Relaxed surfaces of MgCd4Cu5 (P4/m)

Miller indices refer to the conventional cell with roughly a = 7.1 Å, c = 3.2 Å. A slab's termination, or an adsorbate's site, needn't be the most stable one. Unless it was free, the lattice is the bulk crystal's, which may come from another functional.

A (121) slab (20 Cd, 25 Cu and 5 Mg atoms), relaxed in r2SCAN with the first 10 atoms held:
50
Lattice="7.6671 0 0 2.6734 9.0766 0 0 0 23.3441" pbc="T T F"
Cd 3.929 0.137 11.687
Cu 6.507 1.055 11.672
Cd 1.418 1.974 11.657
Cu 3.974 2.891 11.656
Cd 6.526 3.792 11.671
Cu 1.467 4.68 11.663
Mg 4.01 5.594 11.672
Cu 6.554 6.507 11.681
Cd 9.161 7.396 11.674
Cu 4.047 8.296 11.689
Mg 1.231 1.709 7.019
Cd 6.364 3.54 7
Cd 3.796 5.229 7.005
Cd 6.401 8.913 6.957
Cd 8.971 7.21 7.055
Cu 3.848 2.509 7.337
Cu 6.183 0.858 7.365
Cu 8.883 4.451 7.359
Cu 6.337 6.232 7.364
Cu 3.932 7.914 7.363
Cu 2.679 1.037 9.271
Cu 7.825 2.86 9.287
Cu 2.778 6.443 9.341
Cd 0.101 0.134 9.426
Mg 2.687 3.722 9.433
Cu 5.23 4.698 9.358
Cu 7.853 8.355 9.358
Cd 5.216 1.989 9.54
Cd 7.845 5.583 9.502
Cd 5.306 7.378 9.543
Cd 0.131 0.122 13.804
Cd 2.714 3.81 13.801
Cd 7.843 5.605 13.842
Cd 5.246 1.977 13.919
Mg 5.334 7.466 13.911
Cu 7.835 2.832 13.987
Cu 5.242 4.745 14.003
Cu 2.79 6.489 13.986
Cu 2.668 1.074 14.073
Cu 7.862 8.328 14.057
Cu 6.831 1.253 15.98
Cu 4.089 3.273 15.981
Cu 1.683 4.956 15.98
Cu 6.804 6.736 15.985
Cu 4.172 8.679 16.007
Mg 4.116 0.402 16.325
Cd 6.717 3.977 16.289
Cd 4.224 5.958 16.339
Cd 9.323 7.647 16.344
Cd 1.619 2.275 16.387

A (310) slab (20 Cd, 25 Cu and 5 Mg atoms), relaxed in r2SCAN:
50
Lattice="3.2014 0 0 0 22.0309 0 0 0 23.2432" pbc="T T F"
Cd 0 2.128 7.048
Mg 0 15.403 6.964
Cd 0 19.758 7.002
Cd 0 6.552 7.142
Cd 0 10.978 7.121
Cu 1.601 8.759 7.297
Cu 1.601 4.321 7.381
Cu 1.601 13.185 7.395
Cu 1.601 21.953 7.371
Cu 1.601 17.591 7.458
Cu 1.601 15.436 9.127
Cu 1.601 19.825 9.254
Cu 1.601 2.21 9.354
Cu 1.601 6.664 9.413
Mg 0 8.837 9.356
Cu 1.601 11.033 9.421
Cd 0 0.012 9.492
Cd 0 4.403 9.496
Cd 0 13.264 9.482
Cd 0 17.605 9.564
Cu 1.601 8.813 11.445
Cu 1.601 0.01 11.62
Mg 0 2.203 11.622
Cu 1.601 4.397 11.623
Cd 0 6.635 11.644
Cu 1.601 13.219 11.622
Cd 0 15.441 11.583
Cd 0 19.802 11.599
Cd 0 10.996 11.66
Cu 1.601 17.624 11.798
Cd 0 0.003 13.747
Cd 0 8.832 13.679
Cd 0 4.395 13.751
Cd 0 13.173 13.762
Cu 1.601 15.404 13.822
Cu 1.601 19.773 13.83
Cu 1.601 2.196 13.89
Mg 0 17.6 13.887
Cu 1.601 6.612 13.989
Cu 1.601 11.001 14.116
Cu 1.601 8.846 15.785
Cu 1.601 13.252 15.848
Cu 1.601 0.085 15.862
Cu 1.601 4.484 15.872
Cu 1.601 17.678 15.946
Cd 0 15.459 16.122
Cd 0 19.885 16.102
Cd 0 2.278 16.195
Cd 0 6.679 16.241
Mg 0 11.034 16.28

A (100) slab (16 Cd, 20 Cu and 4 Mg atoms), relaxed in r2SCAN:
40
Lattice="3.2014 0 0 0 13.9335 0 0 0 28.3135" pbc="T T F"
Cu 1.601 10.539 7.637
Cd 0 12.689 7.779
Cd 0 5.769 7.929
Cu 1.601 7.855 8.413
Cu 1.601 0.611 8.831
Cd 0 2.745 8.886
Cd 0 9.668 9.48
Cu 1.601 4.723 9.856
Cu 1.601 11.905 9.914
Mg 0 6.943 10.598
Mg 0 13.881 10.796
Cu 1.601 2.154 11.068
Cu 1.601 8.951 11.527
Cd 0 4.217 11.974
Cd 0 11.175 12.075
Cu 1.601 6.329 12.666
Cu 1.601 13.203 12.975
Cd 0 1.462 13.267
Cd 0 8.342 13.546
Cu 1.601 3.492 14.133
Cu 1.601 10.441 14.181
Cd 0 5.591 14.767
Cd 0 12.471 15.046
Cu 1.601 0.731 15.339
Cu 1.601 7.605 15.647
Cd 0 2.758 16.239
Cd 0 9.716 16.339
Cu 1.601 4.982 16.787
Cu 1.601 11.779 17.246
Mg 0 0.052 17.517
Mg 0 6.99 17.716
Cu 1.601 2.029 18.4
Cu 1.601 9.211 18.457
Cd 0 4.265 18.834
Cd 0 11.188 19.428
Cu 1.601 13.323 19.483
Cu 1.601 6.078 19.9
Cd 0 8.165 20.385
Cd 0 1.245 20.535
Cu 1.601 3.394 20.676

A (210) slab (32 Cd, 40 Cu and 8 Mg atoms), relaxed in r2SCAN with the first 30 atoms held:
80
Lattice="6.4028 0 0 0 15.5782 0 0 0 26.8425" pbc="T T F"
Cu 1.601 0.959 11.248
Cu 4.802 0.959 11.248
Cd 0 14.321 11.588
Cd 3.201 14.321 11.588
Cu 1.601 12.162 11.906
Cu 4.802 12.162 11.906
Cd 0 9.988 12.204
Cd 3.201 9.988 12.204
Cu 1.601 7.789 12.505
Cu 4.802 7.789 12.505
Cd 0 5.59 12.805
Cd 3.201 5.59 12.805
Cu 1.601 3.417 13.104
Cu 4.802 3.417 13.104
Cd 0 1.257 13.421
Cd 3.201 1.257 13.421
Cu 1.601 14.619 13.761
Cu 4.802 14.619 13.761
Mg 0 12.463 14.062
Mg 3.201 12.463 14.062
Cu 1.601 10.306 14.363
Cu 4.802 10.306 14.363
Cd 0 8.09 14.704
Cd 3.201 8.09 14.704
Cu 1.601 5.93 15.021
Cu 4.802 5.93 15.021
Cd 0 3.757 15.32
Cd 3.201 3.757 15.32
Cu 1.601 1.558 15.62
Cu 4.802 1.558 15.62
Cd 0 13.368 7.394
Mg 0 8.569 7.545
Mg 3.201 9.076 7.7
Cu 1.216 10.941 7.743
Cu 5.186 10.941 7.743
Cd 3.201 4.462 8.23
Cd 0 4.903 8.327
Cu 1.909 6.79 8.345
Cu 4.494 6.79 8.345
Cd 3.201 0.722 8.938
Cu 1.352 2.676 8.942
Cu 5.051 2.676 8.942
Cd 0 0.385 8.957
Cu 1.851 14.002 9.345
Cu 4.552 14.002 9.345
Cd 3.201 11.676 9.474
Cu 1.422 9.58 9.836
Cu 4.981 9.58 9.836
Cd 0 11.911 9.88
Cd 0 7.337 10.293
Cd 3.201 7.618 10.443
Cu 1.75 5.252 10.543
Cu 4.652 5.252 10.543
Mg 3.201 3.05 10.926
Mg 0 3.166 11.043
Cd 3.201 14.891 15.798
Cd 0 14.982 15.917
Cd 0 10.521 16.423
Cu 1.496 12.797 16.352
Cu 4.907 12.797 16.352
Cd 3.201 10.699 16.561
Cu 1.722 8.399 16.935
Cu 4.681 8.399 16.935
Mg 3.201 6.156 17.03
Mg 0 6.281 17.386
Cu 1.405 3.98 17.498
Cu 4.998 3.98 17.498
Cd 0 1.741 18.008
Cd 3.201 2.048 18.004
Cu 1.842 15.357 17.962
Cu 4.561 15.357 17.962
Cu 1.309 11.265 18.568
Cu 5.094 11.265 18.568
Cd 3.201 13.15 18.628
Cd 0 13.572 18.691
Cu 1.981 7.146 19.104
Cu 4.422 7.146 19.104
Cd 0 8.965 19.091
Cd 3.201 9.508 19.331
Cd 3.201 4.734 19.414

A (100) slab (24 Cd, 30 Cu and 6 Mg atoms), relaxed in r2SCAN with the first 24 atoms held:
60
Lattice="7.6671 0 0 3.6569 8.7269 0 0 0 27.599" pbc="T T F"
Cu 1.207 2.316 11.369
Cu 7.537 5.225 11.369
Cu 6.2 8.134 11.369
Cd 3.814 1.753 12.056
Cd 2.478 4.662 12.056
Cd 8.808 7.571 12.056
Cu 6.367 1.164 12.737
Cu 5.03 4.073 12.737
Cu 3.693 6.982 12.737
Cd 1.256 0.577 13.442
Cd 7.586 3.486 13.442
Cd 6.25 6.395 13.442
Cu 3.834 0 14.157
Cu 2.497 2.909 14.157
Cu 8.827 5.818 14.157
Cd 5.074 2.332 14.871
Cd 3.738 5.241 14.871
Cd 10.068 8.15 14.871
Cu 7.631 1.745 15.577
Cu 6.294 4.654 15.577
Cu 4.957 7.563 15.577
Cd 2.516 1.156 16.258
Cd 8.846 4.065 16.258
Cd 7.51 6.974 16.258
Cd 7.603 8.657 7.312
Cu 3.105 2.855 7.603
Cu 8.709 6.257 7.717
Cd 3.599 5.436 7.811
Cd 10.438 8.32 7.777
Cd 6.355 4.724 8.169
Cu 5.296 2.16 8.251
Cu 5.225 7.435 8.555
Cu 7.652 1.887 8.651
Cd 8.927 4.075 9.242
Cd 2.416 1.096 9.343
Cu 7.39 6.952 9.594
Cu 3.844 3.433 9.909
Cu 5.078 0.437 9.985
Cu 9.897 6.508 9.96
Mg 3.663 8.708 10.625
Mg 6.328 2.882 10.669
Mg 4.955 5.829 10.655
Cu 5.092 0.568 17.029
Cu 3.75 3.488 17.026
Cu 10.078 6.401 17.025
Mg 6.322 2.901 17.582
Mg 4.985 5.821 17.58
Mg 11.322 8.725 17.579
Cu 1.266 2.338 18.33
Cu 7.581 5.24 18.337
Cu 6.255 8.168 18.329
Cd 3.77 1.734 19.198
Cd 2.424 4.642 19.197
Cd 8.744 7.539 19.207
Cu 6.322 1.122 19.547
Cu 4.984 4.061 19.542
Cu 3.635 6.969 19.544
Cd 1.112 0.507 20.322
Cd 7.435 3.401 20.314
Cd 6.091 6.34 20.314
